Relaxed structures from a DFT study of one He atom in amorphous Ga2O3

They can include metastable forms, forms that only their symmetry keeps from distorting, and reference structures, such as a clean host or a free molecule. Many lattices were held, and may come from another functional. Learned potentials proposed many of the starting structures, and made any amorphous part.

A cell of the film with one added He (42 Ga, 1 He and 63 O atoms), relaxed in r2SCAN+rVV10:
106
Lattice="11.1142 0.0982 0.0598 0.1027 10.4354 0.2634 0.0527 0.2653 10.5203" pbc="T T T"
Ga 11.165 5.562 0.239
O 9.422 6.291 0.338
O 10.285 9.084 0.466
O 5.586 9.771 0.943
Ga 3.776 9.952 0.915
O 0.467 1.905 1.141
O 7.483 8.081 1.138
Ga 10.512 0.43 1.215
Ga 6.717 6.312 1.279
Ga 9.292 7.795 1.323
Ga 2.586 4.759 1.36
O 5.038 6.966 1.649
O 1.098 9.785 1.727
O 0.915 5.535 1.837
O 3.144 3.072 2.029
Ga 2.006 1.666 2.135
O 3.31 0.206 2.288
O 8.501 2.857 2.321
Ga 6.529 9.101 2.537
O 9.39 10.473 2.794
O 6.347 0.454 2.949
O 3.485 5.319 2.938
O 7.466 5.853 2.899
O 10.22 7.581 2.888
O 2.239 7.818 2.943
Ga 8.025 1.296 3.104
Ga 0.756 6.729 3.296
Ga 3.937 7.102 3.345
Ga 7.767 4.09 3.388
Ga 1.771 9.601 3.543
He 10.891 3.493 3.554
Ga 4.157 3.677 3.558
O 5.037 8.629 3.621
O 1.346 1.063 3.738
O 5.998 3.487 3.673
O 7.779 8.489 3.813
Ga 4.708 10.458 4.042
Ga 9.615 8.959 4.118
O 4.109 1.823 4.404
Ga 7.643 6.778 4.577
O 0.392 8.877 4.617
O 0.667 5.666 4.846
O 7.832 1.838 4.922
Ga 5.928 2.194 5.088
O 8.416 4.757 5.061
O 3.117 9.826 5.084
O 3.287 6.738 5.167
Ga 2.404 1.363 5.322
O 4.029 4.29 5.391
O 9.246 7.229 5.493
O 1.756 3.187 5.649
O 9.448 10.067 5.624
O 5.859 0.354 5.659
Ga 2.34 5.067 5.664
Ga 10.134 5.522 5.836
O 6.271 6.58 5.775
Ga 3.128 8.252 6.118
Ga 5.457 4.996 6.271
O 0.762 0.819 6.446
Ga 11.203 9.706 6.406
O 6.319 3.349 6.5
Ga 7.885 10.585 6.464
Ga 8.238 3.237 6.552
O 10.062 3.748 6.597
Ga 0.389 2.629 6.727
O 3.295 0.941 7.071
O 1.564 8.435 7.068
O 4.57 8.449 7.235
Ga 9.027 7.781 7.337
O 7.437 8.906 7.267
Ga 4.873 10.243 7.304
O 8.379 1.5 7.417
O 10.483 6.384 7.519
O 2.177 5.53 7.555
Ga 6.215 7.377 7.663
O 10.205 9.102 7.944
O 5.365 5.641 8.016
Ga 0.968 6.962 7.98
O 7.956 6.625 8.271
Ga 2.042 0.905 8.431
O 1.163 2.563 8.435
O 7.934 3.853 8.505
O 5.559 0.32 8.584
O 4.328 3.472 8.833
Ga 2.918 4.636 9.002
Ga 8.024 1.933 9.245
Ga 6.105 4.292 9.169
Ga 4.838 1.801 9.417
O 0.913 10.223 9.394
Ga 10.012 10.262 9.356
Ga 8.639 5.401 9.496
O 5.821 7.917 9.505
O 10.252 4.499 9.848
O 0.961 7.191 9.83
O 8.173 10.442 9.837
O 3.204 1.14 9.995
O 9.876 1.627 9.954
O 6.413 2.515 10.037
Ga 0.191 2.928 9.99
Ga 6.636 9.508 9.977
O 1.616 4.314 10.331
O 3.645 5.728 10.383
O 6.978 5.288 10.537
Ga 4.343 7.397 10.471
O 3.094 8.746 10.624
Ga 1.199 8.895 10.684

A cell of the film with one added He (42 Ga, 1 He and 63 O atoms), relaxed in r2SCAN+rVV10:
106
Lattice="11.1142 0.0982 0.0598 0.1027 10.4354 0.2634 0.0527 0.2653 10.5203" pbc="T T T"
Ga 11.166 5.563 0.246
O 9.425 6.297 0.328
O 10.288 9.089 0.466
O 5.59 9.777 0.943
Ga 3.781 9.963 0.916
O 0.452 1.902 1.141
O 7.488 8.085 1.135
Ga 10.505 0.426 1.21
He 5.377 3.574 1.266
Ga 6.733 6.311 1.267
Ga 9.296 7.797 1.318
Ga 2.579 4.761 1.377
O 5.058 6.973 1.648
O 1.096 9.787 1.732
O 0.911 5.541 1.845
O 3.086 3.08 2.088
Ga 1.975 1.66 2.153
O 3.305 0.215 2.29
O 8.498 2.862 2.331
Ga 6.527 9.103 2.534
O 9.381 10.469 2.788
O 6.341 0.461 2.944
O 3.512 5.322 2.935
O 7.473 5.849 2.894
O 10.218 7.58 2.885
O 2.242 7.815 2.94
Ga 8.022 1.295 3.105
Ga 0.754 6.733 3.306
Ga 3.943 7.102 3.345
Ga 7.763 4.09 3.405
Ga 1.772 9.591 3.546
Ga 4.14 3.676 3.587
O 5.036 8.632 3.619
O 5.99 3.507 3.719
O 1.328 1.044 3.753
O 7.776 8.494 3.812
Ga 4.707 10.46 4.041
Ga 9.615 8.957 4.113
O 4.107 1.82 4.414
Ga 7.637 6.782 4.57
O 0.395 8.856 4.618
O 0.664 5.656 4.845
O 7.828 1.834 4.922
Ga 5.926 2.191 5.105
O 8.407 4.752 5.077
O 3.12 9.821 5.086
O 3.279 6.734 5.165
Ga 2.403 1.357 5.326
O 4.015 4.285 5.412
O 9.245 7.221 5.483
O 1.749 3.181 5.64
O 9.456 10.063 5.619
O 5.861 0.35 5.659
Ga 2.331 5.066 5.676
Ga 10.132 5.518 5.835
O 6.263 6.579 5.763
Ga 3.128 8.246 6.119
Ga 5.46 4.991 6.264
Ga 11.21 9.7 6.403
O 0.766 0.811 6.456
O 6.313 3.34 6.523
Ga 7.891 10.584 6.458
Ga 8.24 3.241 6.552
O 10.067 3.745 6.592
Ga 0.389 2.623 6.726
O 3.299 0.942 7.074
O 1.567 8.432 7.071
O 4.572 8.443 7.233
Ga 9.027 7.783 7.322
O 7.438 8.905 7.253
Ga 4.873 10.236 7.301
O 8.389 1.498 7.405
O 10.481 6.384 7.516
O 2.17 5.53 7.563
Ga 6.216 7.376 7.659
O 10.21 9.096 7.94
O 5.369 5.642 8.008
Ga 0.963 6.964 7.986
O 7.957 6.629 8.256
Ga 2.041 0.904 8.431
O 1.164 2.564 8.434
O 7.953 3.861 8.491
O 5.556 0.31 8.582
O 4.329 3.483 8.844
Ga 2.917 4.643 9.014
Ga 6.121 4.293 9.145
Ga 8.034 1.927 9.226
Ga 4.837 1.803 9.392
O 0.916 10.22 9.397
Ga 10.017 10.256 9.351
Ga 8.651 5.41 9.477
O 5.822 7.917 9.503
O 10.259 4.505 9.842
O 0.964 7.192 9.836
O 8.177 10.435 9.822
O 9.876 1.626 9.942
O 3.207 1.145 9.992
O 6.424 2.508 9.994
Ga 0.19 2.929 9.989
Ga 6.638 9.506 9.978
O 1.617 4.31 10.342
O 3.636 5.735 10.395
O 6.996 5.298 10.513
Ga 4.347 7.399 10.478
O 3.1 8.751 10.632
Ga 1.207 8.896 10.69

A cell of the film with one added He (42 Ga, 1 He and 63 O atoms), relaxed in r2SCAN+rVV10:
106
Lattice="11.1142 0.0982 0.0598 0.1027 10.4354 0.2634 0.0527 0.2653 10.5203" pbc="T T T"
Ga 0.066 5.455 0.152
O 9.428 6.266 0.329
He 8.399 3.131 0.425
O 10.298 9.075 0.442
O 5.597 9.77 0.918
Ga 3.786 9.952 0.894
O 0.48 1.901 1.102
O 7.494 8.066 1.125
Ga 10.523 0.428 1.192
Ga 2.601 4.749 1.337
Ga 6.735 6.3 1.279
Ga 9.306 7.788 1.295
O 5.052 6.955 1.63
O 1.111 9.784 1.701
O 0.927 5.52 1.811
O 3.164 3.062 2
Ga 2.014 1.663 2.109
O 3.324 0.202 2.271
Ga 6.542 9.111 2.507
O 8.688 2.854 2.557
O 9.397 10.45 2.764
O 6.374 0.464 2.923
O 3.502 5.309 2.914
O 7.473 5.839 2.909
O 10.226 7.565 2.863
O 2.24 7.805 2.916
Ga 8.067 1.269 3.158
Ga 0.76 6.707 3.271
Ga 3.943 7.098 3.32
Ga 4.175 3.667 3.531
Ga 7.786 4.094 3.455
Ga 1.783 9.593 3.518
O 5.049 8.625 3.59
O 1.349 1.057 3.709
O 6.019 3.462 3.657
O 7.781 8.499 3.793
Ga 4.733 10.45 4.035
Ga 9.627 8.943 4.093
O 4.11 1.822 4.378
Ga 7.621 6.805 4.567
O 0.401 8.871 4.593
O 0.659 5.648 4.821
O 7.805 1.799 4.966
Ga 5.913 2.182 5.092
O 8.382 4.766 5.13
O 3.278 6.733 5.138
O 3.122 9.816 5.059
Ga 2.409 1.356 5.29
O 4.036 4.288 5.363
O 9.244 7.229 5.462
O 5.828 0.322 5.616
O 1.762 3.181 5.611
Ga 2.342 5.058 5.635
O 9.451 10.062 5.594
Ga 10.128 5.515 5.823
O 6.248 6.588 5.755
Ga 3.117 8.243 6.095
Ga 5.457 4.989 6.255
O 0.772 0.813 6.421
Ga 11.206 9.705 6.378
Ga 7.887 10.583 6.446
O 6.302 3.334 6.502
Ga 8.234 3.243 6.564
O 10.071 3.737 6.58
Ga 0.401 2.625 6.696
O 3.301 0.938 7.046
O 1.558 8.431 7.047
O 4.554 8.432 7.223
O 7.431 8.909 7.237
Ga 9.025 7.789 7.303
Ga 4.866 10.223 7.281
O 8.391 1.49 7.41
O 2.172 5.525 7.527
O 10.477 6.393 7.493
Ga 6.207 7.375 7.642
O 10.201 9.107 7.916
O 5.365 5.64 7.997
Ga 0.965 6.958 7.96
O 7.954 6.637 8.241
Ga 2.042 0.893 8.399
O 1.178 2.558 8.403
O 5.572 0.318 8.546
O 7.934 3.86 8.483
O 4.326 3.474 8.802
Ga 2.916 4.635 8.975
Ga 6.103 4.293 9.148
Ga 8.015 1.908 9.215
Ga 10.021 10.258 9.336
Ga 4.829 1.798 9.365
O 0.922 10.209 9.367
Ga 8.651 5.418 9.452
O 5.822 7.92 9.48
O 10.29 4.521 9.756
O 0.968 7.188 9.809
O 8.179 10.428 9.829
O 9.885 1.618 9.924
Ga 6.636 9.506 9.95
O 3.209 1.127 9.963
O 6.403 2.503 9.996
Ga 0.198 2.928 9.95
O 1.628 4.305 10.31
O 3.651 5.723 10.357
O 6.981 5.304 10.506
Ga 4.355 7.388 10.455
O 3.107 8.738 10.61
Ga 1.214 8.89 10.664

A cell of the film with one added He (42 Ga, 1 He and 63 O atoms), relaxed in r2SCAN+rVV10:
106
Lattice="11.1142 0.0982 0.0598 0.1027 10.4354 0.2634 0.0527 0.2653 10.5203" pbc="T T T"
Ga 11.156 5.563 0.251
O 9.408 6.282 0.352
O 10.277 9.048 0.488
Ga 3.755 9.956 0.919
O 5.568 9.778 0.959
O 7.469 8.089 1.138
Ga 10.503 0.445 1.24
O 0.483 1.916 1.187
Ga 6.686 6.324 1.257
Ga 2.591 4.76 1.361
Ga 9.275 7.777 1.352
O 5.013 6.984 1.644
O 1.083 9.787 1.737
O 0.921 5.54 1.836
O 3.166 3.076 2.029
Ga 2.02 1.679 2.167
O 3.303 0.207 2.298
O 8.538 2.862 2.344
Ga 6.529 9.108 2.548
O 9.388 10.467 2.821
O 3.483 5.327 2.942
O 7.431 5.867 2.874
O 10.211 7.565 2.912
O 6.356 0.459 2.966
O 2.234 7.829 2.952
Ga 8.038 1.304 3.123
Ga 0.759 6.73 3.294
Ga 3.933 7.112 3.349
Ga 7.761 4.112 3.36
Ga 4.168 3.688 3.556
O 5.039 8.632 3.63
Ga 1.756 9.608 3.554
O 6.004 3.475 3.653
O 1.347 1.07 3.761
O 7.779 8.478 3.813
Ga 4.707 10.457 4.045
Ga 9.608 8.956 4.142
O 4.114 1.823 4.406
Ga 7.637 6.766 4.58
O 0.382 8.892 4.634
O 0.674 5.668 4.837
O 7.829 1.851 4.938
O 8.368 4.828 5.029
Ga 5.924 2.197 5.085
O 3.116 9.826 5.094
O 3.283 6.748 5.172
Ga 2.419 1.353 5.333
O 4.042 4.303 5.381
O 9.245 7.25 5.507
O 1.792 3.19 5.639
O 9.432 10.074 5.646
O 5.856 0.357 5.675
Ga 2.349 5.076 5.658
Ga 10.123 5.532 5.794
O 6.258 6.602 5.783
Ga 3.111 8.255 6.133
Ga 5.464 5.008 6.268
O 10.062 3.706 6.37
Ga 11.187 9.713 6.427
O 0.763 0.822 6.469
Ga 8.23 3.212 6.517
O 6.32 3.36 6.49
Ga 7.864 10.572 6.486
Ga 0.409 2.651 6.688
O 3.29 0.942 7.084
O 1.541 8.425 7.075
O 4.551 8.451 7.255
O 7.422 8.896 7.286
Ga 4.869 10.243 7.32
O 8.332 1.492 7.436
Ga 9.015 7.765 7.353
O 2.169 5.526 7.55
O 10.468 6.332 7.515
Ga 6.201 7.377 7.673
O 5.353 5.641 8.016
Ga 0.942 6.944 7.976
O 10.192 9.086 7.965
He 9.928 2.868 8.33
O 7.946 6.619 8.296
Ga 2.007 0.908 8.421
O 1.137 2.574 8.432
O 7.922 3.847 8.509
O 5.545 0.317 8.606
O 4.321 3.469 8.821
Ga 2.917 4.638 8.997
Ga 6.098 4.29 9.161
Ga 7.978 1.902 9.272
Ga 4.808 1.801 9.427
O 0.891 10.223 9.406
Ga 9.999 10.239 9.396
Ga 8.63 5.387 9.519
O 5.806 7.908 9.52
O 0.951 7.18 9.826
O 8.157 10.427 9.848
O 10.248 4.481 9.898
O 3.174 1.141 9.999
Ga 0.22 2.923 10.041
Ga 6.619 9.497 10
O 9.863 1.585 10.06
O 6.385 2.514 10.053
O 1.625 4.309 10.336
O 3.643 5.725 10.38
O 6.961 5.277 10.543
Ga 4.312 7.403 10.469
O 3.069 8.752 10.625
Ga 1.175 8.888 10.695

A cell of the film with one added He (42 Ga, 1 He and 63 O atoms), relaxed in r2SCAN+rVV10:
106
Lattice="10.7767 0.0736 0.2596 0.0737 10.7479 0.222 0.2595 0.2242 10.6648" pbc="T T T"
Ga 5.098 0.136 0.199
O 7.634 2.383 0.346
Ga 2.952 7.792 0.25
Ga 7.171 6.993 0.483
O 1.907 3.043 0.838
O 5.476 6.382 0.833
O 10.194 9.263 0.897
Ga 10.03 5.468 1.341
Ga 8.268 9.908 1.337
O 5.195 3.547 1.605
O 6.448 10.367 1.711
Ga 8.707 2.366 1.819
O 4.112 0.603 1.942
O 9.985 3.714 1.864
O 2.232 8.034 1.913
O 7.822 8.084 1.875
Ga 0.404 8.381 1.916
He 1.747 10.72 1.874
O 8.974 0.552 2.127
Ga 5.242 5.262 2.272
Ga 0.915 3.096 2.356
O 10.472 6.779 2.533
Ga 4.309 2.29 2.681
O 5.062 8.206 3.032
Ga 5.125 10.073 3.129
O 3.778 5.69 3.239
O 0.399 1.572 3.278
O 7.867 2.972 3.36
O 6.703 5.75 3.363
Ga 6.822 7.638 3.387
O 0.923 4.597 3.456
Ga 3.28 7.542 3.477
O 2.778 2.822 3.595
O 10.764 9.379 3.687
Ga 9.874 0.289 3.766
O 5.406 2.194 4.229
Ga 2.594 4.608 4.241
Ga 7.863 4.567 4.281
Ga 10.861 6.239 4.317
O 2.758 9.157 4.294
O 1.864 6.69 4.57
O 9.115 5.767 4.742
O 8.276 0.46 4.764
Ga 1.497 1.582 4.843
Ga 7.235 2.01 4.936
O 7.64 8.359 4.85
Ga 0.962 8.958 5.025
O 5.308 10.19 4.973
O 2.921 0.617 5.483
O 0.311 10.757 5.477
Ga 4.628 1.243 5.635
O 10.477 7.625 5.736
O 0.821 2.981 5.779
O 7.66 3.601 5.851
Ga 8.71 7.232 5.919
O 4.229 7.48 5.93
O 2.982 4.824 6.024
Ga 3.664 9.4 5.975
Ga 7.15 9.957 5.968
O 6.402 0.952 6.415
Ga 2.576 6.679 6.361
O 1.899 8.607 6.659
O 5.656 5.038 6.903
Ga 10.035 0.235 7.031
Ga 5.755 6.944 6.997
O 6.333 8.754 7.118
O 4.4 2.282 7.22
Ga 4.13 4.075 7.236
O 7.669 6.417 7.172
O 8.683 9.817 7.229
Ga 10.795 3.381 7.593
Ga 7.402 4.47 7.587
O 4.102 10.017 7.765
O 9.752 1.831 7.854
O 1.617 6.399 7.925
O 9.397 4.567 8.147
Ga 5.837 1.556 8.207
Ga 0.913 8.17 8.232
O 7.273 2.709 8.501
O 11.021 10.094 8.616
O 1.296 3.596 8.662
O 4.889 7.313 8.679
O 9.893 7.722 8.806
Ga 5.609 9.073 8.812
O 3.768 4.569 8.948
Ga 8.65 9.151 8.937
Ga 2.993 10.212 9.171
Ga 9.731 5.949 9.298
O 6.27 10.741 9.347
Ga 2.091 5.272 9.386
Ga 8.726 1.882 9.46
O 6.501 4.916 9.56
O 7.24 8.327 9.735
O 2 8.695 9.67
O 1.903 0.696 9.772
Ga 4.903 5.855 9.803
O 5.09 2.034 10.058
Ga 1.399 2.465 10.099
O 8.816 10.689 10.126
O 0.459 5.732 10.178
Ga 10.938 10.795 10.353
O 10.406 1.865 10.508
Ga 6.277 3.37 10.526
O 4.324 9.541 10.501
O 3.235 6.228 10.677
O 8.752 5.963 10.944

A cell of the film with one added He (42 Ga, 1 He and 63 O atoms), relaxed in r2SCAN+rVV10:
106
Lattice="10.7767 0.0736 0.2596 0.0737 10.7479 0.222 0.2595 0.2242 10.6648" pbc="T T T"
Ga 5.09 0.139 0.198
O 7.628 2.38 0.337
Ga 2.963 7.766 0.266
Ga 7.165 6.995 0.483
O 1.902 3.084 0.822
O 5.47 6.381 0.829
O 10.171 9.248 0.901
Ga 10.031 5.471 1.338
Ga 8.254 9.909 1.338
O 5.193 3.546 1.6
O 6.439 10.38 1.713
Ga 8.705 2.367 1.807
O 4.087 0.596 1.938
O 9.984 3.715 1.856
O 2.237 8.037 1.921
O 7.809 8.089 1.876
Ga 0.409 8.387 1.911
O 8.969 0.554 2.119
Ga 0.917 3.104 2.348
Ga 5.239 5.26 2.268
O 10.472 6.785 2.529
Ga 4.305 2.286 2.674
O 5.06 8.208 3.035
Ga 5.114 10.076 3.131
O 0.425 1.554 3.242
O 3.781 5.693 3.24
O 7.883 2.972 3.358
O 0.917 4.6 3.447
O 6.704 5.749 3.358
Ga 6.819 7.638 3.391
Ga 3.281 7.541 3.487
O 2.779 2.834 3.587
O 10.78 9.392 3.68
Ga 9.88 0.295 3.752
O 5.422 2.188 4.207
Ga 2.587 4.618 4.239
Ga 7.864 4.568 4.277
Ga 10.86 6.243 4.311
O 2.759 9.148 4.307
O 1.865 6.677 4.574
O 9.117 5.767 4.744
O 8.288 0.457 4.759
Ga 1.502 1.587 4.821
Ga 7.25 2.009 4.929
O 7.635 8.355 4.858
Ga 0.963 8.966 5.025
O 5.314 10.186 4.974
O 2.943 0.618 5.423
O 0.321 10.767 5.479
Ga 4.643 1.243 5.611
O 10.477 7.633 5.721
O 0.808 2.983 5.759
O 7.662 3.603 5.847
Ga 8.714 7.23 5.919
O 4.225 7.484 5.942
O 2.982 4.822 6.023
Ga 3.659 9.404 5.992
Ga 7.158 9.957 5.969
O 6.412 0.951 6.408
Ga 2.571 6.676 6.368
O 1.89 8.601 6.665
O 5.666 5.051 6.893
Ga 10.051 0.229 7.04
Ga 5.757 6.955 7.001
O 6.318 8.772 7.126
O 4.413 2.287 7.194
Ga 4.146 4.081 7.22
O 7.675 6.431 7.182
O 8.696 9.814 7.231
He 1.933 1.347 7.525
Ga 10.797 3.386 7.585
Ga 7.405 4.475 7.582
O 9.754 1.833 7.847
O 4.057 10.029 7.795
O 1.612 6.387 7.93
O 9.401 4.573 8.142
Ga 5.834 1.556 8.198
Ga 0.917 8.164 8.244
O 0.289 10.042 8.371
O 7.27 2.71 8.493
O 1.295 3.571 8.67
O 4.882 7.313 8.679
O 9.893 7.733 8.807
Ga 5.582 9.081 8.819
O 3.772 4.565 8.932
Ga 8.633 9.148 8.936
Ga 2.964 10.193 9.229
Ga 9.733 5.956 9.295
O 6.261 10.745 9.346
Ga 8.723 1.885 9.448
Ga 2.089 5.245 9.392
O 6.501 4.916 9.554
O 7.226 8.329 9.736
O 1.993 8.66 9.697
Ga 4.901 5.851 9.797
O 1.907 0.646 9.934
O 5.081 2.036 10.052
Ga 1.397 2.443 10.12
O 8.813 10.687 10.119
O 0.458 5.731 10.174
Ga 10.92 10.792 10.377
O 10.396 1.866 10.5
Ga 6.272 3.369 10.52
O 4.331 9.52 10.512
O 3.238 6.204 10.684
O 8.752 5.971 10.941

A cell of the film with one added He (42 Ga, 1 He and 63 O atoms), relaxed in r2SCAN+rVV10:
106
Lattice="10.7767 0.0736 0.2596 0.0737 10.7479 0.222 0.2595 0.2242 10.6648" pbc="T T T"
Ga 5.094 0.138 0.197
O 7.636 2.384 0.334
Ga 2.967 7.791 0.252
Ga 7.178 6.989 0.481
O 1.905 3.074 0.846
O 5.477 6.388 0.824
O 10.185 9.262 0.9
Ga 10.033 5.449 1.341
Ga 8.26 9.915 1.334
O 5.186 3.551 1.595
O 6.444 10.381 1.714
Ga 8.688 2.373 1.821
O 4.088 0.596 1.932
O 9.987 3.702 1.891
O 2.238 8.054 1.908
O 7.82 8.089 1.873
Ga 0.408 8.377 1.908
O 8.973 0.56 2.123
Ga 5.219 5.269 2.256
Ga 0.931 3.087 2.376
O 10.501 6.761 2.525
Ga 4.302 2.287 2.663
O 5.052 8.211 3.023
Ga 5.112 10.079 3.129
O 3.754 5.687 3.225
O 0.452 1.521 3.253
O 7.801 2.99 3.328
O 6.668 5.77 3.356
Ga 6.812 7.652 3.383
O 0.897 4.561 3.52
Ga 3.272 7.543 3.472
O 2.78 2.821 3.587
O 10.758 9.365 3.683
Ga 9.879 0.279 3.756
O 5.387 2.178 4.218
Ga 2.592 4.598 4.251
Ga 7.808 4.581 4.265
Ga 10.849 6.233 4.319
O 2.754 9.154 4.295
O 1.854 6.696 4.568
O 9.085 5.768 4.713
O 8.282 0.479 4.758
Ga 1.515 1.537 4.839
He 9.797 3.157 4.832
O 7.637 8.367 4.846
Ga 7.21 2.015 4.919
Ga 0.959 8.943 5.02
O 5.316 10.184 4.97
O 2.938 0.584 5.485
O 0.308 10.744 5.473
Ga 4.629 1.239 5.638
O 10.465 7.61 5.732
O 7.591 3.617 5.832
O 0.983 2.919 5.876
Ga 8.696 7.224 5.906
O 4.228 7.489 5.933
O 2.999 4.845 6.023
Ga 3.663 9.4 5.976
Ga 7.157 9.963 5.967
O 6.401 0.952 6.411
Ga 2.573 6.686 6.362
O 1.89 8.6 6.659
O 5.645 5.053 6.923
Ga 10.049 0.233 7.038
Ga 5.75 6.953 7.003
O 6.338 8.762 7.125
O 4.4 2.285 7.216
Ga 4.123 4.077 7.241
O 7.669 6.418 7.174
O 8.693 9.822 7.23
Ga 10.835 3.368 7.611
Ga 7.397 4.475 7.582
O 9.745 1.842 7.83
O 4.089 10.016 7.779
O 1.621 6.395 7.934
O 9.424 4.571 8.125
Ga 5.836 1.561 8.205
Ga 0.917 8.17 8.24
O 0.287 10.045 8.361
O 7.275 2.715 8.49
O 1.312 3.592 8.692
O 4.883 7.321 8.682
O 9.897 7.733 8.814
Ga 5.598 9.083 8.815
Ga 8.636 9.15 8.934
O 3.775 4.566 8.958
Ga 2.979 10.214 9.186
Ga 9.745 5.95 9.29
O 6.275 10.748 9.345
Ga 8.726 1.884 9.445
Ga 2.1 5.271 9.403
O 6.512 4.921 9.56
O 7.234 8.327 9.738
O 2.002 8.687 9.68
Ga 4.911 5.858 9.798
O 1.916 0.676 9.862
O 5.091 2.038 10.056
Ga 1.405 2.457 10.125
O 8.82 10.69 10.118
O 0.462 5.73 10.181
Ga 10.939 10.795 10.364
O 10.405 1.867 10.489
Ga 6.277 3.375 10.524
O 4.333 9.539 10.499
O 3.245 6.227 10.686
O 8.759 5.958 10.941

A cell of the film with one added He (42 Ga, 1 He and 63 O atoms), relaxed in r2SCAN+rVV10:
106
Lattice="10.7767 0.0736 0.2596 0.0737 10.7479 0.222 0.2595 0.2242 10.6648" pbc="T T T"
Ga 5.088 0.139 0.2
O 7.627 2.375 0.341
Ga 2.968 7.786 0.251
Ga 7.166 7 0.486
O 1.907 3.065 0.833
O 5.46 6.413 0.825
O 10.185 9.26 0.896
Ga 10.028 5.471 1.341
Ga 8.257 9.919 1.338
O 5.19 3.552 1.611
O 6.442 10.393 1.719
Ga 8.708 2.366 1.806
O 4.071 0.582 1.926
O 9.984 3.716 1.862
O 2.241 8.06 1.907
O 7.816 8.1 1.872
Ga 0.412 8.39 1.907
O 8.979 0.556 2.124
Ga 5.232 5.28 2.249
Ga 0.915 3.099 2.352
O 10.482 6.785 2.527
Ga 4.299 2.273 2.659
O 5.064 8.218 3.031
Ga 5.118 10.091 3.14
O 3.764 5.713 3.209
O 0.438 1.552 3.253
O 6.721 5.759 3.322
O 7.879 2.971 3.353
Ga 6.821 7.646 3.385
O 0.917 4.594 3.453
Ga 3.28 7.557 3.466
O 2.802 2.839 3.61
O 10.778 9.386 3.681
Ga 9.888 0.293 3.758
O 5.439 2.049 4.156
Ga 2.59 4.632 4.232
Ga 7.873 4.57 4.258
Ga 10.863 6.244 4.311
O 2.758 9.154 4.307
O 1.869 6.681 4.569
He 5.203 4.366 4.742
O 9.121 5.763 4.743
O 8.294 0.454 4.764
Ga 1.506 1.586 4.841
Ga 7.245 1.999 4.919
O 7.639 8.355 4.855
Ga 0.964 8.964 5.026
O 5.301 10.15 4.991
O 2.922 0.615 5.487
O 0.317 10.761 5.475
Ga 4.641 1.214 5.621
O 10.479 7.628 5.724
O 0.797 2.976 5.768
O 7.608 3.615 5.828
Ga 8.714 7.229 5.918
O 4.231 7.471 5.948
O 2.983 4.824 6.023
Ga 3.665 9.388 5.99
Ga 7.159 9.949 5.973
O 6.413 0.944 6.411
Ga 2.571 6.676 6.366
O 1.894 8.598 6.664
Ga 10.044 0.232 7.032
O 5.646 5.055 6.985
Ga 5.756 6.954 7.022
O 6.336 8.76 7.138
O 4.419 2.29 7.187
O 7.673 6.418 7.171
O 8.697 9.809 7.228
Ga 4.115 4.076 7.251
Ga 10.794 3.376 7.594
Ga 7.401 4.472 7.585
O 9.74 1.83 7.845
O 4.089 10.023 7.779
O 1.614 6.391 7.932
O 9.396 4.568 8.145
Ga 5.836 1.559 8.198
Ga 0.915 8.167 8.241
O 0.274 10.037 8.361
O 7.268 2.718 8.495
O 1.301 3.577 8.659
O 4.877 7.324 8.695
O 9.893 7.728 8.809
Ga 5.598 9.085 8.826
Ga 8.641 9.151 8.936
O 3.759 4.552 8.967
Ga 2.976 10.21 9.187
Ga 9.725 5.952 9.296
O 6.273 10.752 9.349
Ga 2.086 5.263 9.398
Ga 8.719 1.882 9.451
O 6.505 4.924 9.593
O 7.235 8.332 9.738
O 2 8.684 9.68
O 1.907 0.677 9.848
Ga 4.899 5.853 9.801
O 5.082 2.038 10.055
Ga 1.399 2.458 10.109
O 8.816 10.69 10.122
O 0.451 5.721 10.174
Ga 10.931 10.796 10.363
O 10.4 1.87 10.499
Ga 6.27 3.369 10.531
O 4.33 9.539 10.498
O 3.231 6.222 10.684
O 8.751 5.975 10.947
